Relaxed structures from a DFT study of these cases:
- a 2-atom Ru cluster on monolayer WS2
- a single Ru adatom on monolayer WS2
- a 3-atom Ru cluster on monolayer WS2
- a 4-atom Ru cluster on monolayer WS2
- a 5-atom Ru cluster on monolayer WS2
- a 6-atom Ru cluster on monolayer WS2

They can include metastable forms and reference structures, such as a clean host or a free molecule. Learned potentials proposed many of the starting structures, and made any amorphous part.

A slab (RuS32W16, net moment 2 μB), relaxed in r2SCAN+rVV10:
49
Lattice="12.6804 0 0 6.3402 10.9816 0 0 0 21.6" pbc="T T F"
S 1.583 0.921 1.988
S 4.757 0.916 1.987
S 7.923 0.917 1.986
S 11.098 0.921 1.988
S 3.172 3.66 1.991
S 6.341 3.658 1.986
S 9.51 3.661 1.99
S 12.682 3.693 2.04
S 4.748 6.405 1.989
S 7.932 6.406 1.988
S 11.124 6.391 2.04
S 14.237 6.389 2.04
S 9.515 9.146 1.988
S 15.846 9.146 1.989
S 6.34 9.151 1.99
S 12.681 9.154 1.991
W 3.17 0 3.545
W 9.508 0 3.544
W 6.339 5.489 3.544
W -0.001 0.001 3.55
W 6.339 0.003 3.553
W 1.605 2.744 3.563
W 4.757 2.743 3.553
W 7.923 2.744 3.553
W 11.076 2.744 3.562
W 3.178 5.473 3.563
W 9.5 5.475 3.562
W 12.679 5.49 3.622
W 7.926 8.235 3.55
W 17.433 8.235 3.55
W 11.104 8.254 3.563
W 14.255 8.252 3.563
S 1.594 0.902 5.113
S 4.755 0.915 5.112
S 7.926 0.915 5.111
S 11.088 0.903 5.111
S 3.18 3.655 5.127
S 6.341 3.661 5.111
S 9.502 3.656 5.126
S 4.77 6.405 5.112
S 7.911 6.405 5.111
S 6.34 9.151 5.108
S 9.503 9.166 5.113
S 12.681 9.162 5.127
S 15.857 9.165 5.112
S 12.682 3.544 5.195
S 10.995 6.465 5.195
S 14.367 6.464 5.199
Ru 12.68 5.49 6.338

A slab (RuS32W16, net moment 2 μB), relaxed in PBEsol:
49
Lattice="12.5852 0 0 6.2926 10.8991 0 0 0 21.4378" pbc="T T F"
S 1.57 0.915 1.957
S 4.722 0.91 1.954
S 7.863 0.91 1.954
S 11.015 0.915 1.957
S 3.147 3.632 1.957
S 6.293 3.63 1.954
S 9.438 3.632 1.957
S 12.585 3.667 2.002
S 11.041 6.341 2.002
S 14.129 6.341 2.002
S 4.712 6.357 1.957
S 7.873 6.357 1.957
S 6.293 9.083 1.96
S 9.443 9.076 1.957
S 12.585 9.084 1.957
S 15.727 9.076 1.957
W 3.148 0.001 3.517
W 6.293 0.002 3.527
W 9.438 0.001 3.517
W 12.585 0.003 3.525
W 1.593 2.729 3.535
W 4.721 2.724 3.527
W 7.864 2.724 3.527
W 10.993 2.729 3.535
W 3.152 5.43 3.535
W 6.292 5.448 3.517
W 9.433 5.431 3.535
W 7.868 8.173 3.525
W 11.026 8.189 3.535
W 14.145 8.189 3.535
W 17.302 8.173 3.525
W 12.585 5.449 3.583
S 1.582 0.899 5.09
S 4.718 0.908 5.09
S 7.867 0.908 5.09
S 11.004 0.899 5.09
S 3.155 3.628 5.108
S 6.293 3.634 5.09
S 9.431 3.628 5.108
S 4.731 6.355 5.09
S 7.854 6.355 5.09
S 6.293 9.082 5.088
S 9.435 9.094 5.09
S 12.585 9.092 5.108
S 15.735 9.094 5.09
S 12.585 3.516 5.183
S 10.911 6.417 5.183
S 14.26 6.417 5.184
Ru 12.585 5.45 6.284

A slab (RuS32W16, net moment 2 μB), relaxed in rev-vdW-DF2:
49
Lattice="12.6932 0 0 6.3466 10.9926 0 0 0 21.6218" pbc="T T F"
S 1.583 0.924 1.979
S 4.763 0.917 1.975
S 7.931 0.917 1.975
S 11.11 0.923 1.979
S 3.174 3.664 1.978
S 6.346 3.661 1.975
S 9.519 3.664 1.978
S 12.693 3.697 2.028
S 4.752 6.411 1.979
S 7.941 6.411 1.979
S 11.135 6.396 2.028
S 14.251 6.396 2.028
S 6.347 9.161 1.981
S 9.525 9.154 1.979
S 12.693 9.161 1.978
S 15.861 9.154 1.979
W 3.175 0.001 3.546
W 9.519 0.001 3.546
W 6.346 5.495 3.546
W 6.347 0.002 3.556
W 12.693 0.003 3.554
W 4.761 2.747 3.556
W 7.932 2.747 3.556
W 1.608 2.752 3.566
W 11.085 2.752 3.566
W 3.18 5.476 3.566
W 9.513 5.476 3.566
W 12.693 5.496 3.618
W 7.936 8.243 3.554
W 17.451 8.243 3.554
W 11.121 8.261 3.566
W 14.266 8.26 3.566
S 1.595 0.905 5.128
S 4.759 0.915 5.127
S 7.934 0.916 5.127
S 11.098 0.905 5.128
S 3.183 3.658 5.146
S 6.347 3.665 5.127
S 9.51 3.659 5.146
S 4.774 6.41 5.128
S 7.92 6.41 5.128
S 6.346 9.161 5.127
S 9.515 9.173 5.128
S 12.693 9.172 5.146
S 15.871 9.174 5.128
S 12.693 3.545 5.224
S 11.003 6.472 5.224
S 14.384 6.473 5.226
Ru 12.693 5.497 6.342

A slab (Ru2S32W16, net moment 2 μB), relaxed in r2SCAN+rVV10:
50
Lattice="12.6804 0 0 6.3402 10.9816 0 0 0 21.6" pbc="T T F"
S 1.592 0.907 2.014
S 4.755 0.925 2.011
S 7.918 0.907 2.014
S 11.095 0.91 2.001
S 3.141 3.671 1.972
S 6.369 3.671 1.972
S 9.513 3.651 2.001
S 12.678 3.651 2.001
S 4.755 6.415 1.98
S 7.936 6.412 1.987
S 11.096 6.399 1.992
S 14.255 6.412 1.987
S 6.338 9.152 1.988
S 9.521 9.151 2.012
S 12.669 9.151 2.012
S 15.852 9.152 1.988
W 4.755 2.808 3.532
W 6.345 5.499 3.542
W 15.846 5.499 3.541
W 1.586 2.749 3.57
W 7.924 2.749 3.57
W 11.095 2.738 3.566
W 9.511 5.486 3.556
W 12.68 5.486 3.556
W 4.755 8.236 3.555
W 7.915 8.24 3.555
W 11.096 8.217 3.579
W 14.276 8.24 3.555
W 6.335 10.964 3.56
W 9.52 10.972 3.557
W 12.671 10.972 3.557
W 15.856 10.964 3.56
S 1.578 0.907 5.15
S 7.932 0.906 5.15
S 11.095 0.906 5.126
S 4.755 1.102 5.139
S 3.166 3.688 5.114
S 6.344 3.688 5.114
S 9.512 3.661 5.125
S 12.679 3.661 5.125
S 4.755 6.406 5.107
S 7.921 6.405 5.113
S 11.095 6.377 5.127
S 14.27 6.405 5.113
S 6.337 9.144 5.127
S 15.854 9.144 5.127
S 9.513 9.062 5.198
S 12.678 9.062 5.199
Ru 9.729 10.963 6.339
Ru 12.462 10.962 6.339

A slab (Ru2S32W16, net moment 4 μB), relaxed in r2SCAN+rVV10:
50
Lattice="12.6804 0 0 6.3402 10.9816 0 0 0 21.6" pbc="T T F"
S 1.603 0.92 1.986
S 4.774 0.914 2
S 7.939 0.923 2.011
S 11.107 0.924 2.018
S 12.642 3.638 2.041
S 3.155 3.654 1.999
S 6.335 3.663 1.989
S 9.524 3.667 2.017
S 4.743 6.399 1.99
S 7.918 6.407 1.974
S 11.108 6.418 1.986
S 14.252 6.396 1.999
S 6.338 9.144 1.973
S 15.85 9.146 1.989
S 9.523 9.158 1.982
S 12.689 9.168 1.999
W 6.335 5.493 3.549
W 9.514 5.529 3.543
W 4.755 8.231 3.549
W 7.928 8.238 3.534
W 6.376 10.966 3.542
W 3.18 -0.001 3.555
W 6.353 0.007 3.573
W 1.583 2.723 3.568
W 4.752 2.746 3.557
W 11.056 2.723 3.594
W 7.922 2.767 3.564
W 12.66 5.5 3.568
W 15.841 5.485 3.559
W 11.1 8.245 3.555
W 14.265 8.233 3.556
W 15.867 10.968 3.564
S 1.597 0.899 5.126
S 4.758 0.919 5.124
S 7.969 0.94 5.145
S 3.167 3.656 5.123
S 6.324 3.668 5.119
S 4.752 6.404 5.112
S 7.917 6.427 5.105
S 11.088 6.424 5.126
S 14.26 6.405 5.123
S 6.354 9.134 5.104
S 15.849 9.133 5.119
S 9.51 9.15 5.11
S 12.685 9.152 5.124
S 11.139 0.772 5.182
S 12.696 3.669 5.185
S 9.408 3.769 5.183
Ru 10.87 2.615 6.366
Ru 9.02 1.533 7.292

A slab (Ru2S32W16, net moment 6 μB), relaxed in r2SCAN+rVV10:
50
Lattice="12.6804 0 0 6.3402 10.9816 0 0 0 21.6" pbc="T T F"
S 1.596 0.908 2.021
S 4.742 0.908 2.021
S 7.922 0.914 1.992
S 11.098 0.914 1.992
S 3.17 3.662 1.992
S 6.338 3.659 1.992
S 9.51 3.661 1.992
S 12.681 3.659 1.991
S 4.754 6.408 1.992
S 7.926 6.408 1.992
S 11.094 6.407 1.991
S 14.268 6.407 1.991
S 15.852 9.149 1.992
S 6.339 9.151 1.994
S 9.51 9.164 2.021
S 12.681 9.151 1.992
W 3.169 -0.001 3.585
W 9.51 0 3.552
W 7.925 2.745 3.554
W 11.096 2.745 3.555
W 4.751 2.756 3.562
W 14.269 2.758 3.561
W 3.171 5.492 3.557
W 6.34 5.491 3.552
W 9.51 5.491 3.555
W 12.681 5.491 3.551
W 4.755 8.236 3.559
W 7.915 8.233 3.563
W 11.108 8.233 3.561
W 14.267 8.236 3.556
W 12.688 10.972 3.562
W 19.013 10.974 3.564
S 7.935 0.916 5.119
S 11.084 0.917 5.12
S 3.17 3.667 5.128
S 6.346 3.668 5.119
S 9.51 3.66 5.116
S 12.674 3.669 5.119
S 4.756 6.405 5.119
S 7.921 6.396 5.12
S 11.1 6.396 5.119
S 14.265 6.406 5.118
S 6.336 9.149 5.129
S 12.686 9.148 5.128
S 15.85 9.152 5.119
S 4.811 0.948 5.171
S 1.526 0.953 5.172
S 9.513 9.081 5.172
Ru 3.17 0 6.447
Ru 3.274 0.064 8.745

A slab (Ru2S32W16, net moment 2 μB), relaxed in r2SCAN+rVV10:
50
Lattice="12.6804 0 0 6.3402 10.9816 0 0 0 21.6" pbc="T T F"
S 7.892 0.92 1.887
S 11.099 0.913 1.914
S 9.488 3.688 1.885
S 12.731 3.667 1.906
S 11.097 6.407 1.934
S 14.276 6.4 1.938
S 9.513 9.15 1.942
S 12.681 9.149 1.934
S 15.87 9.105 1.907
S 1.522 0.883 2.023
S 4.734 0.911 1.951
S 3.164 3.646 1.964
S 6.321 3.672 1.951
S 4.764 6.419 1.964
S 7.918 6.427 1.951
S 6.336 9.222 2.025
W 11.082 2.772 3.413
W 15.822 10.98 3.416
W 6.343 0.001 3.493
W 4.749 2.737 3.52
W 7.932 2.741 3.471
W 14.249 2.744 3.538
W 3.172 5.49 3.513
W 6.344 5.5 3.52
W 9.511 5.488 3.492
W 12.684 5.487 3.492
W 11.103 8.232 3.505
W 14.27 8.235 3.492
W 7.962 8.254 3.522
W 17.429 8.251 3.539
W 9.514 10.94 3.521
W 12.572 0.064 3.61
S 12.64 3.641 5.042
S 15.847 9.196 5.044
S 4.769 0.902 5.074
S 7.975 0.928 5.055
S 9.524 3.609 5.054
S 3.173 3.667 5.082
S 6.355 3.652 5.059
S 4.751 6.399 5.083
S 7.944 6.4 5.074
S 11.101 6.396 5.057
S 14.261 6.408 5.063
S 9.537 9.136 5.096
S 12.692 9.151 5.058
S 1.626 0.916 5.15
S 6.36 9.114 5.153
Ru 10.617 1.194 5.426
Ru 12.562 0.068 6.332
S 11.114 0.904 7.718

A slab (Ru2S32W16, net moment 2 μB), relaxed in PBEsol:
50
Lattice="12.5852 0 0 6.2926 10.8991 0 0 0 21.4378" pbc="T T F"
S 3.115 3.643 1.938
S 6.324 3.643 1.938
S 4.72 6.369 1.946
S 1.582 0.899 1.985
S 4.72 0.914 1.985
S 7.857 0.899 1.985
S 11.012 0.903 1.972
S 9.441 3.622 1.971
S 12.583 3.622 1.971
S 7.877 6.365 1.953
S 11.012 6.353 1.959
S 14.147 6.365 1.953
S 6.29 9.085 1.956
S 9.45 9.083 1.981
S 12.574 9.083 1.981
S 15.734 9.085 1.956
W 1.576 2.727 3.544
W 7.863 2.727 3.544
W 11.012 2.717 3.54
W 4.72 2.79 3.501
W 9.439 5.446 3.528
W 12.585 5.446 3.528
W 6.297 5.458 3.512
W 15.727 5.458 3.512
W 4.719 8.175 3.528
W 7.854 8.178 3.527
W 14.17 8.178 3.527
W 6.288 10.881 3.535
W 9.447 10.887 3.535
W 12.577 10.887 3.535
W 15.736 10.881 3.535
W 11.012 8.157 3.551
S 1.565 0.9 5.131
S 7.873 0.9 5.131
S 11.012 0.899 5.104
S 4.72 1.112 5.119
S 9.44 3.635 5.102
S 12.584 3.635 5.102
S 3.143 3.662 5.091
S 6.296 3.662 5.091
S 11.012 6.329 5.104
S 4.72 6.357 5.082
S 7.86 6.356 5.089
S 14.164 6.356 5.089
S 6.29 9.074 5.105
S 15.734 9.074 5.105
S 9.44 8.983 5.178
S 12.584 8.983 5.179
Ru 9.65 10.878 6.298
Ru 12.374 10.878 6.298

A slab (Ru2S32W16, net moment 2 μB), relaxed in rev-vdW-DF2:
50
Lattice="12.6932 0 0 6.3466 10.9926 0 0 0 21.6218" pbc="T T F"
S 1.596 0.906 2.008
S 4.76 0.924 2.012
S 7.924 0.906 2.008
S 11.107 0.91 1.992
S 3.145 3.673 1.96
S 6.375 3.673 1.96
S 9.522 3.654 1.991
S 12.691 3.654 1.991
S 4.76 6.422 1.966
S 7.944 6.42 1.975
S 11.106 6.409 1.981
S 14.269 6.42 1.975
S 6.346 9.163 1.976
S 9.531 9.161 2.007
S 12.682 9.161 2.007
S 15.867 9.163 1.976
W 4.76 2.815 3.536
W 6.351 5.506 3.541
W 15.862 5.505 3.541
W 11.107 2.74 3.568
W 1.589 2.752 3.573
W 7.931 2.752 3.573
W 9.52 5.492 3.557
W 12.693 5.492 3.557
W 4.76 8.245 3.555
W 7.921 8.248 3.558
W 11.107 8.226 3.585
W 14.292 8.248 3.558
W 6.341 10.974 3.563
W 9.528 10.98 3.57
W 12.685 10.98 3.57
W 15.872 10.974 3.563
S 11.107 0.908 5.142
S 3.167 3.696 5.13
S 6.353 3.696 5.13
S 9.522 3.666 5.14
S 12.691 3.666 5.14
S 4.76 6.412 5.119
S 7.927 6.409 5.127
S 11.107 6.38 5.143
S 14.286 6.409 5.127
S 6.341 9.152 5.143
S 15.872 9.152 5.143
S 1.576 0.91 5.167
S 7.944 0.91 5.167
S 4.76 1.118 5.16
S 9.519 9.059 5.22
S 12.694 9.059 5.22
Ru 9.737 10.969 6.361
Ru 12.476 10.969 6.36

A slab (Ru2S32W16, net moment 4 μB), relaxed in PBEsol:
50
Lattice="12.5852 0 0 6.2926 10.8991 0 0 0 21.4378" pbc="T T F"
S 7.869 0.915 1.939
S 11.009 0.915 1.939
S 1.578 0.892 1.986
S 4.714 0.891 1.985
S 3.146 3.621 1.972
S 6.298 3.64 1.955
S 9.439 3.648 1.958
S 12.579 3.64 1.954
S 4.708 6.344 1.971
S 14.171 6.343 1.971
S 7.869 6.377 1.971
S 11.01 6.376 1.97
S 6.29 9.062 1.958
S 9.439 9.127 2.015
S 12.588 9.062 1.956
S 15.732 9.065 1.951
W 4.736 2.722 3.531
W 7.869 2.728 3.52
W 11.009 2.728 3.52
W 14.14 2.723 3.531
W 3.147 5.43 3.549
W 6.295 5.453 3.53
W 9.439 5.461 3.534
W 12.583 5.453 3.53
W 7.851 8.187 3.547
W 11.028 8.187 3.546
W 14.164 8.167 3.531
W 17.299 8.166 3.532
W 12.615 10.874 3.513
W 15.731 10.896 3.502
W 18.846 10.876 3.514
W 3.146 0.042 3.571
S 7.888 0.903 5.079
S 10.988 0.904 5.079
S 3.146 3.567 5.13
S 6.306 3.642 5.094
S 9.438 3.634 5.089
S 12.571 3.642 5.094
S 4.721 6.352 5.104
S 7.863 6.36 5.104
S 11.014 6.36 5.103
S 14.158 6.353 5.103
S 6.274 9.083 5.106
S 12.604 9.083 5.106
S 15.731 9.088 5.088
S 1.42 0.95 5.154
S 4.873 0.95 5.153
S 9.441 9.063 5.173
Ru 3.148 0.261 6.327
Ru 3.109 2.424 7.194

A slab (Ru2S32W16, net moment 4 μB), relaxed in rev-vdW-DF2:
50
Lattice="12.6932 0 0 6.3466 10.9926 0 0 0 21.6218" pbc="T T F"
S 1.591 0.901 2.01
S 4.756 0.901 2.01
S 7.938 0.922 1.961
S 11.102 0.922 1.961
S 3.173 3.649 1.998
S 6.351 3.67 1.978
S 9.52 3.679 1.98
S 12.688 3.67 1.978
S 4.748 6.396 1.992
S 7.935 6.431 1.991
S 11.105 6.431 1.992
S 14.291 6.397 1.992
S 6.343 9.14 1.976
S 12.697 9.14 1.977
S 15.866 9.143 1.972
S 9.52 9.207 2.037
W 12.727 10.967 3.543
W 15.867 10.989 3.533
W 19.006 10.967 3.542
W 3.173 0.045 3.605
W 4.779 2.745 3.566
W 14.26 2.745 3.566
W 7.937 2.751 3.55
W 11.103 2.751 3.551
W 3.173 5.478 3.578
W 6.349 5.499 3.561
W 9.52 5.508 3.563
W 12.691 5.499 3.562
W 4.754 8.236 3.56
W 14.286 8.236 3.561
W 7.916 8.258 3.574
W 11.123 8.259 3.575
S 7.957 0.911 5.117
S 11.083 0.911 5.118
S 6.363 3.675 5.135
S 9.52 3.667 5.127
S 12.677 3.675 5.135
S 4.76 6.407 5.142
S 7.932 6.417 5.141
S 11.108 6.417 5.142
S 14.28 6.407 5.142
S 6.326 9.159 5.143
S 12.714 9.159 5.144
S 15.867 9.164 5.126
S 1.429 0.955 5.193
S 4.918 0.955 5.193
S 3.173 3.6 5.172
S 9.52 9.147 5.206
Ru 3.175 0.283 6.394
Ru 3.183 2.442 7.3

A slab (Ru3S32W16), relaxed in r2SCAN+rVV10:
51
Lattice="12.6804 0 0 6.3402 10.9816 0 0 0 21.6" pbc="T T F"
S 9.51 3.66 1.931
S 1.587 0.916 1.997
S 4.759 0.917 2
S 7.912 0.905 1.958
S 11.106 0.904 1.956
S 3.171 3.698 2.015
S 6.325 3.655 1.957
S 12.696 3.656 1.955
S 4.741 6.415 2.034
S 7.921 6.421 1.956
S 11.1 6.422 1.955
S 14.281 6.415 2.034
S 6.31 9.133 2.012
S 12.714 9.133 2.015
S 15.851 9.135 2.035
S 9.512 9.152 1.997
W 9.506 0.047 3.544
W 7.93 2.748 3.508
W 11.089 2.748 3.507
W 6.379 5.464 3.543
W 9.509 5.484 3.507
W 12.637 5.466 3.541
W 3.171 0.001 3.558
W 6.361 0.015 3.556
W 12.66 0.015 3.551
W 4.779 2.755 3.555
W 14.241 2.755 3.553
W 15.851 5.541 3.581
W 7.928 8.211 3.552
W 11.091 8.21 3.553
W 14.309 8.211 3.581
W 17.391 8.21 3.581
S 1.58 0.917 5.107
S 4.761 0.919 5.111
S 7.926 0.965 5.103
S 11.095 0.963 5.097
S 6.384 3.636 5.102
S 12.638 3.638 5.098
S 3.169 3.669 5.12
S 9.512 3.661 5.065
S 7.966 6.381 5.097
S 11.055 6.38 5.098
S 6.333 9.147 5.116
S 9.51 9.146 5.107
S 12.687 9.145 5.121
S 5.013 6.257 5.357
S 14.01 6.259 5.357
S 15.85 9.45 5.358
Ru 15.851 5.714 6.295
Ru 14.459 8.125 6.295
Ru 17.239 8.123 6.293

A slab (Ru3S32W16), relaxed in r2SCAN+rVV10:
51
Lattice="12.6804 0 0 6.3402 10.9816 0 0 0 21.6" pbc="T T F"
S 6.339 9.15 1.928
S 1.59 0.929 1.952
S 4.768 0.922 2.033
S 7.912 0.923 2.035
S 11.089 0.93 1.954
S 3.202 3.642 2.011
S 6.34 3.645 2.036
S 9.478 3.642 2.013
S 12.68 3.659 1.995
S 4.748 6.393 1.956
S 7.934 6.392 1.955
S 11.093 6.406 1.996
S 14.265 6.405 1.995
S 9.525 9.148 1.952
S 12.681 9.188 2.01
S 15.836 9.151 1.955
W 4.76 8.239 3.507
W 7.92 8.24 3.505
W 6.341 10.975 3.504
W 9.469 10.958 3.543
W 15.89 10.959 3.548
W 6.34 0.051 3.579
W 1.583 2.72 3.551
W 4.799 2.72 3.58
W 7.88 2.719 3.582
W 11.098 2.721 3.553
W 3.19 5.505 3.551
W 6.34 5.535 3.55
W 9.49 5.505 3.554
W 12.679 5.49 3.555
W 11.073 8.247 3.551
W 14.288 8.246 3.551
S 1.542 0.89 5.099
S 11.14 0.89 5.101
S 3.18 3.655 5.116
S 9.5 3.654 5.116
S 12.682 3.653 5.108
S 11.09 6.411 5.108
S 14.27 6.409 5.107
S 4.753 6.455 5.101
S 7.927 6.458 5.102
S 9.468 9.126 5.1
S 15.891 9.126 5.1
S 6.34 9.151 5.063
S 12.681 9.162 5.116
S 4.497 0.766 5.356
S 8.192 0.761 5.376
S 6.34 3.975 5.386
Ru 6.34 0.229 6.299
Ru 4.953 2.631 6.3
Ru 7.724 2.63 6.304

A slab (Ru3S32W16, net moment 4 μB), relaxed in r2SCAN+rVV10:
51
Lattice="12.6804 0 0 6.3402 10.9816 0 0 0 21.6" pbc="T T F"
S 1.598 0.922 2.001
S 4.751 0.922 1.991
S 7.901 0.939 1.97
S 11.095 0.915 1.981
S 3.17 3.66 2.003
S 6.34 3.671 2.01
S 9.5 3.678 2.007
S 12.693 3.668 2.001
S 4.764 6.4 2.01
S 7.927 6.407 2.02
S 11.088 6.409 2.001
S 14.269 6.399 1.991
S 6.35 9.134 2.007
S 9.509 9.143 2.001
S 12.676 9.149 1.989
S 15.859 9.118 1.97
W 6.337 0.004 3.546
W 11.089 2.766 3.527
W 14.268 8.232 3.546
W 6.355 10.966 3.527
W 15.808 10.957 3.519
W 1.584 2.745 3.572
W 4.756 2.745 3.565
W 7.922 2.751 3.573
W 3.17 5.492 3.565
W 6.342 5.492 3.581
W 9.517 5.498 3.579
W 12.677 5.505 3.557
W 4.758 8.231 3.573
W 7.935 8.238 3.579
W 11.097 8.237 3.564
W 9.521 10.972 3.557
S 11 0.86 5.03
S 4.763 0.911 5.121
S 7.92 0.906 5.11
S 3.177 3.664 5.127
S 6.335 3.657 5.136
S 4.75 6.403 5.136
S 7.93 6.409 5.145
S 11.104 6.413 5.135
S 14.266 6.414 5.121
S 9.521 9.155 5.135
S 12.688 9.156 5.112
S 15.84 9.151 5.11
S 1.636 0.93 5.172
S 9.504 3.659 5.176
S 12.719 3.697 5.172
S 6.336 9.147 5.176
Ru 12.505 0.179 6.409
Ru 11.163 2.504 6.409
Ru 11.173 0.96 8.255

A slab (Ru3S32W16), relaxed in PBEsol:
51
Lattice="12.5852 0 0 6.2926 10.8991 0 0 0 21.4378" pbc="T T F"
S 1.579 0.927 1.918
S 11.004 0.927 1.92
S 4.708 6.342 1.921
S 7.877 6.341 1.921
S 6.291 9.082 1.89
S 9.459 9.078 1.918
S 15.712 9.079 1.92
S 4.735 0.917 2
S 7.85 0.918 2.002
S 3.18 3.614 1.982
S 6.293 3.615 2.003
S 9.406 3.614 1.984
S 12.585 3.634 1.971
S 11.013 6.356 1.971
S 14.157 6.357 1.971
S 12.585 9.121 1.982
W 1.573 2.7 3.529
W 11.012 2.7 3.53
W 12.585 5.449 3.537
W 3.168 5.461 3.529
W 6.292 5.494 3.517
W 9.418 5.461 3.53
W 4.725 8.177 3.473
W 7.86 8.177 3.471
W 10.991 8.186 3.528
W 14.179 8.187 3.529
W 6.293 10.893 3.471
W 9.397 10.875 3.512
W 15.771 10.875 3.515
W 6.292 0.048 3.554
W 4.761 2.7 3.555
W 7.824 2.7 3.556
S 6.293 9.083 5.035
S 1.529 0.879 5.075
S 11.057 0.879 5.076
S 3.158 3.626 5.101
S 9.427 3.626 5.1
S 12.585 3.623 5.089
S 4.72 6.41 5.077
S 7.864 6.412 5.077
S 11.003 6.363 5.089
S 14.167 6.363 5.089
S 9.392 9.059 5.075
S 12.585 9.096 5.101
S 15.777 9.057 5.077
S 4.445 0.75 5.332
S 8.149 0.745 5.348
S 6.293 3.965 5.357
Ru 6.293 0.227 6.266
Ru 4.917 2.612 6.267
Ru 7.668 2.611 6.269

A slab (Ru3S32W16), relaxed in rev-vdW-DF2:
51
Lattice="12.6932 0 0 6.3466 10.9926 0 0 0 21.6218" pbc="T T F"
S 1.592 0.932 1.941
S 11.099 0.932 1.943
S 4.75 6.398 1.944
S 7.943 6.397 1.944
S 6.346 9.16 1.911
S 9.536 9.157 1.941
S 15.85 9.158 1.943
S 4.775 0.925 2.027
S 7.918 0.925 2.029
S 3.207 3.645 2.004
S 6.347 3.646 2.03
S 9.486 3.645 2.005
S 12.693 3.664 1.987
S 11.106 6.412 1.987
S 14.28 6.412 1.987
S 12.693 9.2 2.003
W 4.767 8.248 3.505
W 7.926 8.248 3.504
W 6.346 10.985 3.504
W 9.478 10.968 3.545
W 15.906 10.969 3.549
W 6.346 0.05 3.589
W 1.585 2.724 3.555
W 4.803 2.723 3.589
W 7.89 2.723 3.59
W 11.108 2.724 3.556
W 3.193 5.51 3.556
W 6.346 5.542 3.551
W 9.5 5.51 3.557
W 12.693 5.496 3.56
W 11.084 8.255 3.555
W 14.302 8.255 3.555
S 1.541 0.89 5.113
S 11.154 0.89 5.114
S 3.18 3.659 5.135
S 9.512 3.659 5.134
S 12.694 3.657 5.124
S 11.101 6.416 5.124
S 14.286 6.416 5.124
S 4.757 6.466 5.115
S 7.936 6.466 5.114
S 9.475 9.134 5.113
S 15.911 9.132 5.114
S 6.347 9.161 5.076
S 12.693 9.169 5.135
S 4.484 0.757 5.38
S 8.218 0.752 5.398
S 6.347 3.998 5.407
Ru 6.347 0.232 6.323
Ru 4.961 2.632 6.324
Ru 7.731 2.632 6.327

A slab (Ru3S32W16, net moment 4 μB), relaxed in PBEsol:
51
Lattice="12.5852 0 0 6.2926 10.8991 0 0 0 21.4378" pbc="T T F"
S 7.838 0.936 1.933
S 15.741 9.044 1.933
S 1.586 0.915 1.971
S 4.715 0.916 1.957
S 11.014 0.91 1.952
S 3.146 3.633 1.97
S 6.293 3.646 1.979
S 12.597 3.641 1.971
S 9.429 3.651 1.978
S 4.731 6.352 1.979
S 7.869 6.36 1.994
S 11.001 6.36 1.97
S 14.163 6.35 1.957
S 6.304 9.065 1.978
S 9.436 9.072 1.97
S 12.578 9.079 1.956
W 6.289 0.005 3.516
W 1.571 2.724 3.545
W 4.72 2.724 3.537
W 7.864 2.729 3.547
W 11.007 2.746 3.504
W 3.146 5.451 3.537
W 12.582 5.465 3.529
W 4.722 8.17 3.547
W 11.013 8.175 3.538
W 14.161 8.169 3.516
W 6.308 10.884 3.504
W 9.45 10.889 3.529
W 15.684 10.872 3.481
W 6.295 5.451 3.557
W 9.448 5.455 3.557
W 7.875 8.179 3.557
S 10.904 0.846 4.999
S 4.729 0.904 5.097
S 7.862 0.897 5.085
S 3.155 3.638 5.103
S 6.286 3.628 5.114
S 4.712 6.355 5.114
S 7.871 6.361 5.125
S 11.023 6.365 5.115
S 14.159 6.368 5.097
S 9.451 9.088 5.115
S 12.594 9.088 5.087
S 15.72 9.085 5.085
S 1.631 0.924 5.15
S 9.431 3.631 5.162
S 12.627 3.675 5.15
S 6.287 9.077 5.162
Ru 12.423 0.176 6.373
Ru 11.083 2.496 6.373
Ru 11.158 0.992 8.219

A slab (Ru3S32W16, net moment 4 μB), relaxed in rev-vdW-DF2:
51
Lattice="12.6932 0 0 6.3466 10.9926 0 0 0 21.6218" pbc="T T F"
S 1.599 0.923 1.993
S 4.756 0.923 1.98
S 7.907 0.941 1.957
S 11.108 0.917 1.975
S 3.173 3.664 1.992
S 6.347 3.676 2.001
S 9.511 3.682 2
S 12.705 3.672 1.993
S 4.77 6.407 2.001
S 7.936 6.414 2.013
S 11.097 6.415 1.991
S 14.284 6.405 1.98
S 6.357 9.144 2
S 15.875 9.125 1.957
S 9.518 9.151 1.991
S 12.688 9.157 1.978
W 6.344 0.005 3.548
W 11.101 2.771 3.535
W 14.282 8.239 3.548
W 6.363 10.977 3.535
W 15.819 10.965 3.516
W 1.585 2.747 3.575
W 4.761 2.747 3.568
W 7.931 2.752 3.577
W 3.173 5.498 3.568
W 6.349 5.498 3.586
W 9.528 5.503 3.585
W 12.691 5.512 3.559
W 4.762 8.24 3.577
W 7.943 8.248 3.585
W 11.107 8.245 3.567
W 9.532 10.983 3.559
S 11.004 0.857 5.038
S 4.769 0.912 5.137
S 7.928 0.905 5.125
S 3.181 3.669 5.143
S 14.281 6.422 5.137
S 12.701 9.165 5.126
S 15.854 9.161 5.125
S 1.643 0.932 5.189
S 6.341 3.66 5.153
S 9.509 3.665 5.199
S 12.736 3.705 5.189
S 4.753 6.41 5.153
S 7.938 6.415 5.163
S 11.117 6.42 5.152
S 6.342 9.151 5.199
S 9.532 9.165 5.152
Ru 12.524 0.179 6.438
Ru 11.177 2.512 6.438
Ru 11.233 0.989 8.292
